Relaxed crystal structures

Mn4Al5Bi (P4/nmm), relaxed in r2SCAN:
{"group": "P4/nmm", "origin": 1, "cell": {"a": 3.938, "c": 21.245}, "sites": [["Al", "2a", 0, 0, 0], ["Al", "4f", 0, 0, 0.168], ["Al", "4f", 0, 0, 0.3349], ["Mn", "2c", 0, 0.5, 0.0842], ["Mn", "2c", 0, 0.5, 0.9157], ["Mn", "2c", 0, 0.5, 0.2508], ["Mn", "2c", 0, 0.5, 0.7472], ["Bi", "2c", 0, 0.5, 0.4365]]}

Mn4Al5Sn (P4/nmm), relaxed in r2SCAN:
{"group": "P4/nmm", "origin": 1, "cell": {"a": 3.928, "c": 20.508}, "sites": [["Al", "2a", 0, 0, 0], ["Al", "4f", 0, 0, 0.1749], ["Al", "4f", 0, 0, 0.3485], ["Mn", "2c", 0, 0.5, 0.0878], ["Mn", "2c", 0, 0.5, 0.9125], ["Mn", "2c", 0, 0.5, 0.2612], ["Mn", "2c", 0, 0.5, 0.7373], ["Sn", "2c", 0, 0.5, 0.4549]]}

Mn3ZnAl4 (P4/nmm), relaxed in r2SCAN:
{"group": "P4/nmm", "origin": 1, "cell": {"a": 2.773, "c": 29.418}, "sites": [["Al", "2c", 0, 0.5, 0.0358], ["Al", "2c", 0, 0.5, 0.1572], ["Al", "2c", 0, 0.5, 0.2784], ["Al", "2c", 0, 0.5, 0.4004], ["Mn", "2c", 0, 0.5, 0.9041], ["Mn", "2c", 0, 0.5, 0.782], ["Mn", "2c", 0, 0.5, 0.6599], ["Zn", "2c", 0, 0.5, 0.5322]]}

Mn3GaAl5Ge (Cmcm), relaxed in r2SCAN:
{"group": "Cmcm", "cell": {"a": 3.911, "b": 39.036, "c": 3.905}, "sites": [["Al", "4c", 0, 0.0275, 0.25], ["Al", "4c", 0, 0.4737, 0.25], ["Mn", "4c", 0, 0.9235, 0.25], ["Al", "4c", 0, 0.5771, 0.25], ["Al", "4c", 0, 0.1278, 0.25], ["Al", "4c", 0, 0.3725, 0.25], ["Mn", "4c", 0, 0.8264, 0.25], ["Mn", "4c", 0, 0.6736, 0.25], ["Ga", "4c", 0, 0.2192, 0.25], ["Ge", "4c", 0, 0.2825, 0.25]]}

Mn7Al10Bi2 (P4/nmm), relaxed in r2SCAN:
{"group": "P4/nmm", "origin": 1, "cell": {"a": 3.911, "c": 40.925}, "sites": [["Al", "2a", 0, 0, 0], ["Al", "4f", 0, 0, 0.0878], ["Al", "4f", 0, 0, 0.1839], ["Al", "4f", 0, 0, 0.2714], ["Al", "4f", 0, 0, 0.3582], ["Al", "2c", 0, 0.5, 0.8642], ["Mn", "2c", 0, 0.5, 0.0437], ["Mn", "2c", 0, 0.5, 0.9559], ["Mn", "2c", 0, 0.5, 0.136], ["Mn", "2c", 0, 0.5, 0.2273], ["Mn", "2c", 0, 0.5, 0.7721], ["Mn", "2c", 0, 0.5, 0.3146], ["Mn", "2c", 0, 0.5, 0.6848], ["Bi", "2c", 0, 0.5, 0.4115], ["Bi", "2c", 0, 0.5, 0.5193]]}

Mn7Al10Pb2 (P4/nmm), relaxed in r2SCAN:
{"group": "P4/nmm", "origin": 1, "cell": {"a": 3.897, "c": 40.58}, "sites": [["Al", "2a", 0, 0, 0], ["Al", "4f", 0, 0, 0.0889], ["Al", "4f", 0, 0, 0.1859], ["Al", "4f", 0, 0, 0.2746], ["Al", "4f", 0, 0, 0.3618], ["Al", "2c", 0, 0.5, 0.8627], ["Mn", "2c", 0, 0.5, 0.0442], ["Mn", "2c", 0, 0.5, 0.9553], ["Mn", "2c", 0, 0.5, 0.1376], ["Mn", "2c", 0, 0.5, 0.2301], ["Mn", "2c", 0, 0.5, 0.7695], ["Mn", "2c", 0, 0.5, 0.3187], ["Mn", "2c", 0, 0.5, 0.6815], ["Pb", "2c", 0, 0.5, 0.4197], ["Pb", "2c", 0, 0.5, 0.5242]]}

Mn18Al24Pb5 (P4/mmm), relaxed in r2SCAN:
{"group": "P4/mmm", "cell": {"a": 3.861, "c": 50.28}, "sites": [["Al", "2f", 0, 0.5, 0], ["Al", "4i", 0, 0.5, 0.0722], ["Al", "4i", 0, 0.5, 0.151], ["Al", "4i", 0, 0.5, 0.2233], ["Al", "4i", 0, 0.5, 0.2949], ["Al", "4i", 0, 0.5, 0.3661], ["Al", "2h", 0.5, 0.5, 0.1116], ["Mn", "2g", 0, 0, 0.0364], ["Mn", "2h", 0.5, 0.5, 0.0358], ["Mn", "2g", 0, 0, 0.1114], ["Mn", "2g", 0, 0, 0.1867], ["Mn", "2h", 0.5, 0.5, 0.1869], ["Mn", "2g", 0, 0, 0.2594], ["Mn", "2h", 0.5, 0.5, 0.259], ["Mn", "2g", 0, 0, 0.3305], ["Mn", "2h", 0.5, 0.5, 0.3313], ["Pb", "2g", 0, 0, 0.4134], ["Pb", "2h", 0.5, 0.5, 0.4591], ["Pb", "1b", 0, 0, 0.5]]}

Mn16Al26Pb5 (P4/mmm), relaxed in r2SCAN:
{"group": "P4/mmm", "cell": {"a": 3.868, "c": 50.799}, "sites": [["Al", "2f", 0, 0.5, 0], ["Al", "4i", 0, 0.5, 0.0712], ["Al", "4i", 0, 0.5, 0.1487], ["Al", "4i", 0, 0.5, 0.2197], ["Al", "4i", 0, 0.5, 0.2978], ["Al", "4i", 0, 0.5, 0.368], ["Al", "2h", 0.5, 0.5, 0.11], ["Al", "2g", 0, 0, 0.2587], ["Mn", "2g", 0, 0, 0.0359], ["Mn", "2h", 0.5, 0.5, 0.0354], ["Mn", "2g", 0, 0, 0.1102], ["Mn", "2g", 0, 0, 0.184], ["Mn", "2h", 0.5, 0.5, 0.1842], ["Mn", "2h", 0.5, 0.5, 0.2582], ["Mn", "2g", 0, 0, 0.3335], ["Mn", "2h", 0.5, 0.5, 0.3328], ["Pb", "2g", 0, 0, 0.4145], ["Pb", "2h", 0.5, 0.5, 0.4601], ["Pb", "1b", 0, 0, 0.5]]}

Mn7Hg2Al10 (P4/nmm), relaxed in r2SCAN:
{"group": "P4/nmm", "origin": 1, "cell": {"a": 3.914, "c": 37.929}, "sites": [["Al", "2a", 0, 0, 0], ["Al", "4f", 0, 0, 0.0946], ["Al", "4f", 0, 0, 0.1982], ["Al", "4f", 0, 0, 0.2927], ["Al", "4f", 0, 0, 0.3851], ["Al", "2c", 0, 0.5, 0.8536], ["Mn", "2c", 0, 0.5, 0.0472], ["Mn", "2c", 0, 0.5, 0.9525], ["Mn", "2c", 0, 0.5, 0.1466], ["Mn", "2c", 0, 0.5, 0.2454], ["Mn", "2c", 0, 0.5, 0.7545], ["Mn", "2c", 0, 0.5, 0.3389], ["Mn", "2c", 0, 0.5, 0.6599], ["Hg", "2c", 0, 0.5, 0.4404], ["Hg", "2c", 0, 0.5, 0.5228]]}

Ti5Mn10Al27Pb5 (P4mm), relaxed in r2SCAN:
{"group": "P4mm", "cell": {"a": 3.882, "c": 51.896}, "sites": [["Al", "2c", 0.5, 0, 0], ["Al", "2c", 0.5, 0, 0.0684], ["Al", "2c", 0.5, 0, 0.1481], ["Al", "2c", 0.5, 0, 0.2168], ["Al", "2c", 0.5, 0, 0.2972], ["Al", "2c", 0.5, 0, 0.3777], ["Al", "2c", 0.5, 0, 0.4464], ["Al", "2c", 0.5, 0, 0.5259], ["Al", "2c", 0.5, 0, 0.5945], ["Al", "2c", 0.5, 0, 0.6742], ["Al", "2c", 0.5, 0, 0.7426], ["Al", "1a", 0, 0, 0.1081], ["Al", "1b", 0.5, 0.5, 0.2572], ["Al", "1a", 0, 0, 0.3373], ["Al", "1b", 0.5, 0.5, 0.4861], ["Al", "1a", 0, 0, 0.6345], ["Ti", "1b", 0.5, 0.5, 0.1087], ["Ti", "1a", 0, 0, 0.2557], ["Ti", "1b", 0.5, 0.5, 0.3388], ["Ti", "1a", 0, 0, 0.4862], ["Ti", "1b", 0.5, 0.5, 0.6339], ["Mn", "1a", 0, 0, 0.0331], ["Mn", "1b", 0.5, 0.5, 0.0346], ["Mn", "1a", 0, 0, 0.1844], ["Mn", "1b", 0.5, 0.5, 0.1806], ["Mn", "1a", 0, 0, 0.414], ["Mn", "1b", 0.5, 0.5, 0.4102], ["Mn", "1a", 0, 0, 0.5583], ["Mn", "1b", 0.5, 0.5, 0.562], ["Mn", "1a", 0, 0, 0.7095], ["Mn", "1b", 0.5, 0.5, 0.708], ["Pb", "1a", 0, 0, 0.7879], ["Pb", "1b", 0.5, 0.5, 0.8329], ["Pb", "1a", 0, 0, 0.8713], ["Pb", "1b", 0.5, 0.5, 0.9098], ["Pb", "1a", 0, 0, 0.9548]]}
